Relaxed crystal structures

SrAg2In3 (C2/m), relaxed in r2SCAN:
{"group": "C2/m", "cell": {"a": 18.302, "b": 4.568, "c": 11.27, "beta": 106.5}, "sites": [["Sr", "2a", 0, 0, 0], ["Sr", "4i", 0.1571, 0, 0.7023], ["Ag", "4i", 0.2004, 0, 0.1201], ["Ag", "4i", 0.3561, 0, 0.5385], ["Ag", "4i", 0.4723, 0, 0.218], ["In", "2d", 0, 0.5, 0.5], ["In", "4i", 0.0434, 0, 0.3512], ["In", "4i", 0.2129, 0, 0.3767], ["In", "4i", 0.3308, 0, 0.04], ["In", "4i", 0.3753, 0, 0.8035]]}

SrAg6Sn2 (P4/mmm), relaxed in r2SCAN:
{"group": "P4/mmm", "cell": {"a": 4.671, "c": 9.103}, "sites": [["Sr", "1a", 0, 0, 0], ["Ag", "1b", 0, 0, 0.5], ["Ag", "1d", 0.5, 0.5, 0.5], ["Ag", "4i", 0, 0.5, 0.3213], ["Sn", "2h", 0.5, 0.5, 0.1556]]}

Sr2Ag3In (Cm), relaxed in r2SCAN:
{"group": "Cm", "cell": {"a": 11.145, "b": 4.909, "c": 7.876, "beta": 132.22}, "sites": [["Sr", "2a", 0, 0, 0], ["Sr", "2a", 0.1024, 0, 0.6024], ["Ag", "2a", 0.3858, 0, 0.1923], ["Ag", "2a", 0.3897, 0, 0.5801], ["Ag", "2a", 0.7098, 0, 0.0204], ["In", "2a", 0.7206, 0, 0.4049]]}

Sr2Ag3In (Cm), relaxed in revTPSS:
{"group": "Cm", "cell": {"a": 11.029, "b": 4.894, "c": 7.719, "beta": 131.94}, "sites": [["Sr", "2a", 0, 0, 0], ["Sr", "2a", 0.1057, 0, 0.6056], ["Ag", "2a", 0.3879, 0, 0.1986], ["Ag", "2a", 0.3905, 0, 0.5771], ["Ag", "2a", 0.7104, 0, 0.0192], ["In", "2a", 0.7204, 0, 0.4019]]}

Sr2Ag5Cd5 (Pmmm), relaxed in r2SCAN:
{"group": "Pmmm", "cell": {"a": 4.697, "b": 5.885, "c": 10.074}, "sites": [["Sr", "1a", 0, 0, 0], ["Sr", "1g", 0, 0.5, 0.5], ["Ag", "1d", 0.5, 0, 0.5], ["Ag", "2q", 0, 0, 0.3376], ["Ag", "2r", 0, 0.5, 0.1661], ["Cd", "1f", 0.5, 0.5, 0], ["Cd", "4v", 0.5, 0.2494, 0.2549]]}

Sr2Ag5Cd5 (Cmmm), relaxed in r2SCAN:
{"group": "Cmmm", "cell": {"a": 5.89, "b": 10.066, "c": 9.391}, "sites": [["Sr", "4k", 0, 0, 0.248], ["Ag", "8n", 0, 0.3348, 0.2486], ["Ag", "2b", 0.5, 0, 0], ["Cd", "4e", 0.25, 0.25, 0], ["Cd", "2c", 0.5, 0, 0.5], ["Cd", "4f", 0.25, 0.25, 0.5]]}
